Relaxed surfaces of MgIrCrS4 (Imma)

Miller indices refer to the conventional cell with roughly a = 7.2 Å, b = 7.3 Å, c = 10.2 Å. A slab's termination, or an adsorbate's site, needn't be the most stable one. Unless it was free, the lattice is the bulk crystal's, which may come from another functional.

A (110) slab (12 Cr, 12 Ir, 12 Mg and 48 S atoms), relaxed in r2SCAN:
84
Lattice="10.1013 0 0 0 10.1788 0 0 0 29.5834" pbc="T T F"
S 7.796 7.536 8.246
S 2.811 2.684 8.307
Mg 7.862 4.667 8.342
S 5.122 4.837 8.312
S 9.927 9.854 8.352
S 7.514 2.24 8.499
S 5.162 0.058 8.624
Ir 5.123 2.449 8.603
Cr 2.658 5.018 8.628
S 0.192 5.138 8.558
S 2.451 7.413 8.582
Ir 0.06 7.532 8.587
Cr 7.585 9.973 8.615
Mg 1.359 1.16 9.517
Mg 6.193 6.5 9.735
S 5.241 2.238 10.833
S 0.141 7.298 10.817
S 7.421 0.005 10.91
Cr 7.637 2.395 10.937
S 2.402 5.139 10.929
S 7.73 4.843 10.974
Ir 0.044 4.963 10.985
Cr 2.524 7.551 10.968
Ir 5.067 10.095 11.046
S 10.049 2.556 11.117
S 2.663 9.97 11.121
S 4.889 7.737 11.23
Mg 3.757 3.627 12.241
Mg 8.815 8.724 12.242
S 7.724 2.496 13.343
S 9.975 4.733 13.354
S 2.645 7.605 13.412
S 4.918 9.844 13.437
Ir 0.008 2.356 13.506
Cr 7.562 4.9 13.491
Cr 2.518 10.006 13.523
S 7.422 7.298 13.643
Ir 5.033 7.455 13.561
S 2.388 2.233 13.7
S 5.147 5.057 13.685
S 0.114 10.151 13.651
Mg 6.378 1.069 14.8
Mg 1.328 6.113 14.787
S 0.095 2.124 15.901
S 7.438 4.949 15.886
S 5.164 7.209 15.935
S 2.371 10.062 15.943
Ir 10.083 9.905 16.025
Cr 2.511 2.281 16.096
Ir 5.059 4.826 16.08
Cr 7.568 7.355 16.063
S 9.968 7.516 16.15
S 4.924 2.448 16.233
S 2.673 4.685 16.244
S 7.695 9.755 16.175
Mg 8.808 3.555 17.346
Mg 3.764 8.636 17.344
S 9.939 9.623 18.356
S 4.998 4.626 18.47
Ir 0.016 7.265 18.54
S 7.713 7.389 18.465
Ir 5.094 2.219 18.602
S 2.679 2.339 18.613
Cr 2.587 4.786 18.649
Cr 7.573 9.808 18.619
S 7.451 2.042 18.656
S 2.37 7.176 18.676
S 0.19 4.943 18.753
S 5.191 10.064 18.771
Mg 1.143 0.681 19.85
Mg 6.41 6.021 20.069
S 5.243 2.044 21.029
Cr 7.708 2.163 20.957
Ir 0.074 4.732 20.983
S 0.112 7.123 20.962
Cr 2.534 7.388 20.971
Ir 5.111 9.829 21
S 7.501 9.946 21.006
S 2.465 4.942 21.087
Mg 2.811 2.515 21.244
S 4.877 7.507 21.234
S 0.073 2.344 21.275
S 7.862 4.496 21.277
S 2.746 9.826 21.339

A (110) slab (12 Cr, 12 Ir, 12 Mg and 48 S atoms), relaxed in r2SCAN with the first 28 atoms held:
84
Lattice="10.1013 0 0 0 10.1788 0 0 0 28.4739" pbc="T T F"
Mg 8.794 3.785 12.248
Mg 3.743 8.874 12.248
S 2.664 2.618 13.385
S 4.939 4.866 13.357
S 7.715 7.708 13.385
S 9.989 9.956 13.357
Ir 5.051 2.48 13.52
Cr 2.525 5.025 13.52
Ir 0 7.57 13.52
Cr 7.576 10.114 13.52
S 5.163 0.094 13.682
S 7.437 2.342 13.654
S 0.112 5.183 13.682
S 2.386 7.432 13.654
Mg 1.307 1.176 14.792
Mg 6.358 6.265 14.792
S 7.437 0.009 15.929
S 5.163 2.257 15.901
S 2.386 5.098 15.929
S 0.112 7.347 15.901
Cr 7.576 2.416 16.064
Ir 0 4.96 16.064
Cr 2.525 7.505 16.064
Ir 5.051 10.05 16.064
S 9.989 2.574 16.226
S 7.715 4.823 16.198
S 4.939 7.664 16.226
S 2.664 9.912 16.198
S 7.918 2.529 8.174
S 0.19 4.879 8.175
S 2.867 7.619 8.174
S 5.241 9.968 8.175
Mg 2.85 4.771 8.28
Mg 7.9 9.861 8.28
S 2.546 2.359 8.502
Ir 0.154 2.518 8.546
Cr 7.796 4.977 8.471
S 7.597 7.448 8.502
Ir 5.204 7.608 8.546
Cr 2.745 10.066 8.471
S 0.205 0.133 8.559
S 5.255 5.223 8.559
Mg 6.248 1.504 9.672
Mg 1.197 6.593 9.672
S 0.158 2.338 10.798
S 5.209 7.427 10.798
S 2.392 0.13 10.931
S 7.443 5.219 10.931
Ir 0.022 0.009 10.985
Cr 2.536 2.516 10.955
S 2.651 4.977 10.982
Ir 5.072 5.098 10.985
Cr 7.587 7.606 10.955
S 7.702 10.066 10.982
S 4.913 2.73 11.175
S 9.964 7.82 11.175
Mg 3.731 3.629 17.334
Mg 8.782 8.718 17.334
S 7.713 2.449 18.477
S 10.01 4.729 18.451
S 2.662 7.538 18.476
S 4.96 9.818 18.451
Ir 0.018 2.321 18.572
Ir 5.069 7.41 18.572
S 0.121 0.007 18.691
S 2.367 2.168 18.676
Cr 7.583 4.854 18.664
S 5.172 5.097 18.691
S 7.418 7.258 18.676
Cr 2.532 9.943 18.664
Mg 6.426 0.988 20.029
Mg 1.375 6.078 20.029
Ir 5.099 4.728 20.883
Ir 0.049 9.817 20.883
S 0.126 2.074 20.973
Cr 2.543 2.229 20.959
S 5.177 7.164 20.973
Cr 7.593 7.319 20.959
S 7.463 4.94 21.052
S 2.412 10.029 21.052
S 4.899 2.408 21.213
S 9.95 7.498 21.212
S 2.796 4.597 21.31
S 7.846 9.687 21.311

A (001) slab (8 Cr, 8 Ir, 8 Mg and 32 S atoms, net moment 0.2 μB), relaxed in r2SCAN with the first 28 atoms held:
56
Lattice="7.1057 0 0 0 7.2882 0 0 0 33.3273" pbc="T T F"
S 1.549 1.822 12.211
S 5.556 1.822 12.211
Ir 0 0 12.323
Ir 0 3.644 12.323
S 1.549 5.466 12.435
S 5.556 5.466 12.435
Mg 3.553 1.822 13.63
S 0 3.837 14.709
S 0 7.096 14.709
Cr 1.776 5.466 14.848
Cr 5.329 5.466 14.848
S 3.553 3.837 14.987
S 3.553 7.096 14.987
Mg 0 1.822 16.066
S 2.003 5.466 17.261
S 5.102 5.466 17.261
Ir 3.553 0 17.373
Ir 3.553 3.644 17.373
S 2.003 1.822 17.485
S 5.102 1.822 17.485
Mg 0 5.466 18.681
S 3.553 0.193 19.76
S 3.553 3.451 19.76
Cr 1.776 1.822 19.899
Cr 5.329 1.822 19.899
S 0 0.193 20.038
S 0 3.451 20.038
Mg 3.553 5.466 21.117
S 2.093 5.466 7.263
S 5.013 5.466 7.263
S 2.014 1.822 7.405
S 5.092 1.822 7.405
Ir 3.553 0.004 7.491
Ir 3.553 3.64 7.491
Mg 0 5.466 8.462
S 3.553 0.241 9.732
S 3.553 3.403 9.732
Cr 1.754 1.822 9.781
Cr 5.352 1.822 9.781
S 0 0.172 9.941
S 0 3.472 9.941
Mg 3.553 5.466 10.99
S 1.594 1.822 22.377
S 5.512 1.822 22.377
Ir 0 3.688 22.418
S 1.528 5.466 22.446
S 5.578 5.466 22.446
Ir 0 7.245 22.418
Mg 3.553 1.822 23.938
Mg 0 1.822 24.403
Cr 1.884 5.466 24.813
Cr 5.222 5.466 24.813
S 0 3.993 24.932
S 0 6.939 24.932
S 3.553 3.865 25.189
S 3.553 7.067 25.189

A (101) slab (8 Cr, 8 Ir, 8 Mg and 32 S atoms), relaxed in r2SCAN:
56
Lattice="7.2882 0 0 0 12.3502 0 0 0 25.9436" pbc="T T F"
Cr 5.466 5.524 7.627
S 3.827 4.312 8.598
S 7.105 4.312 8.598
S 0.282 10.527 8.582
S 3.362 10.527 8.582
S 1.822 0.965 8.765
S 5.466 1.032 8.784
S 1.822 7.247 8.783
S 5.466 7.376 8.929
Mg 5.466 9.841 9.218
Mg 1.822 3.243 9.344
Ir 0.018 0.066 10.007
Ir 3.626 0.066 10.007
Cr 5.466 3.099 9.996
Ir 0.003 6.271 10.023
Ir 3.641 6.271 10.023
Cr 1.822 9.354 9.958
S 5.466 5.231 11.197
S 1.822 11.43 11.209
S 1.822 5.336 11.286
S 3.821 2.031 11.416
S 7.111 2.031 11.416
S 5.466 11.514 11.357
S 0.213 8.166 11.463
S 3.431 8.166 11.463
Mg 1.822 3.055 12.409
Mg 5.466 9.203 12.378
Cr 5.466 1.047 12.971
Cr 1.822 7.221 12.999
Mg 5.466 5.211 13.559
Mg 1.822 11.414 13.593
S 3.856 0.102 14.508
S 7.076 0.102 14.508
S 0.175 6.237 14.554
S 3.469 6.237 14.554
S 1.822 9.102 14.614
S 5.466 2.931 14.683
S 1.822 3.037 14.772
S 5.466 9.19 14.762
Ir 3.647 1.998 15.947
Ir 7.285 1.998 15.947
Cr 1.822 5.169 15.973
Ir 3.662 8.202 15.965
Ir 7.271 8.202 15.965
Cr 5.466 11.265 16.013
Mg 5.466 5.03 16.623
Mg 1.822 10.782 16.751
S 1.822 0.895 17.043
S 5.466 1.022 17.187
S 1.822 7.236 17.186
S 5.466 7.306 17.209
S 0.182 3.959 17.371
S 3.462 3.959 17.371
S 3.925 10.092 17.389
S 7.007 10.092 17.389
Cr 1.822 2.748 18.344

A (211) slab (16 Cr, 16 Ir, 16 Mg and 64 S atoms), relaxed in r2SCAN with the first 44 atoms held:
112
Lattice="12.4561 0 0 -3.9274 13.7921 0 0 0 26.4619" pbc="T T F"
Cr 3.114 2.746 11.089
Cr 9.342 2.746 11.089
Ir 2.132 6.194 11.089
Cr 1.15 9.642 11.089
Cr 7.378 9.642 11.089
Ir 0.168 13.09 11.089
Mg 6.234 5.583 11.456
Mg 4.27 12.479 11.456
S 5.071 1.419 11.622
S 3.107 8.315 11.622
S 3.955 4.863 11.889
S 1.991 11.759 11.889
S 11.299 1.652 12.011
S 10.408 4.724 11.972
S 9.335 8.548 12.011
S 8.445 11.62 11.972
Ir 0 3.661 12.611
Ir -1.964 10.557 12.611
S 1.157 5.669 13.212
S -0.807 12.565 13.212
S 8.502 2.459 13.334
S 2.048 2.598 13.25
S 6.538 9.355 13.334
S 0.084 9.494 13.25
S 7.385 5.903 13.601
S 5.421 12.799 13.601
Mg 6.222 1.739 13.767
Mg 4.259 8.635 13.767
Ir 10.324 1.128 14.134
Cr 3.114 4.576 14.134
Cr 9.342 4.576 14.134
Ir 8.36 8.024 14.134
Cr 1.15 11.472 14.134
Cr 7.378 11.472 14.134
Mg 1.97 0.517 14.501
Mg 0.006 7.413 14.501
S 11.299 3.249 14.667
S 9.335 10.145 14.667
S 10.183 6.694 14.934
S 8.219 13.59 14.934
S 4.18 6.554 15.017
S 2.217 13.45 15.017
S 5.071 3.483 15.056
S 3.107 10.379 15.056
S 0.566 5.935 6.916
S -1.398 12.831 6.916
S 6.72 5.654 7.163
S 4.756 12.55 7.163
S 7.457 2.134 7.485
S 5.493 9.03 7.485
Mg 4.621 4.949 7.944
Mg 2.657 11.846 7.944
Ir 8.359 4.252 8.135
Ir 6.396 11.148 8.135
Cr 3.286 0.614 8.22
Cr 9.35 0.798 8.164
Cr 1.322 7.51 8.22
Cr 7.386 7.694 8.164
S 9.458 6.334 8.541
S 7.495 13.23 8.541
Mg -0.557 4.789 8.656
Mg -2.52 11.685 8.656
S 10.256 2.962 8.82
S 8.292 9.858 8.82
S 4.187 2.793 8.857
S 2.223 9.689 8.857
S 3.271 6.646 9.037
S 1.308 13.542 9.037
Ir 6.286 1.791 9.584
Ir 4.322 8.687 9.584
S 7.388 3.797 10.119
S 5.424 10.693 10.119
S 8.302 0.767 10.236
S 6.338 7.663 10.236
S 2.243 0.575 10.294
S 0.28 7.471 10.294
S 1.104 4.1 10.507
S -0.859 10.996 10.507
Mg 10.352 6.818 10.719
Mg 8.389 13.714 10.719
Ir 6.193 5.491 15.664
Ir 4.229 12.387 15.664
S 9.293 0.606 16.244
S 7.329 7.502 16.244
S 2.236 4.314 16.344
S 8.276 4.484 16.341
S 0.272 11.21 16.344
S 6.312 11.38 16.341
S 3.17 0.78 16.577
S 1.206 7.676 16.577
Mg -0.079 3.557 17.031
Mg -2.042 10.453 17.031
Cr 3.202 6.415 17.111
Cr 9.397 6.519 17.102
Cr 1.238 13.311 17.111
Cr 7.433 13.415 17.102
Mg 7.845 2.287 17.234
Ir 4.038 2.952 17.18
Mg 5.881 9.183 17.234
Ir 2.074 9.848 17.18
S 5.06 5.061 17.761
S 3.096 11.957 17.761
Ir 1.377 0.976 18.082
S 5.787 1.562 18.088
S -1.218 5.58 18.069
Ir -0.586 7.872 18.082
S 3.824 8.458 18.088
S -3.182 12.476 18.069
S 11.654 1.552 18.379
S 9.69 8.448 18.379
S 2.709 2.442 18.978
S 0.745 9.338 18.978
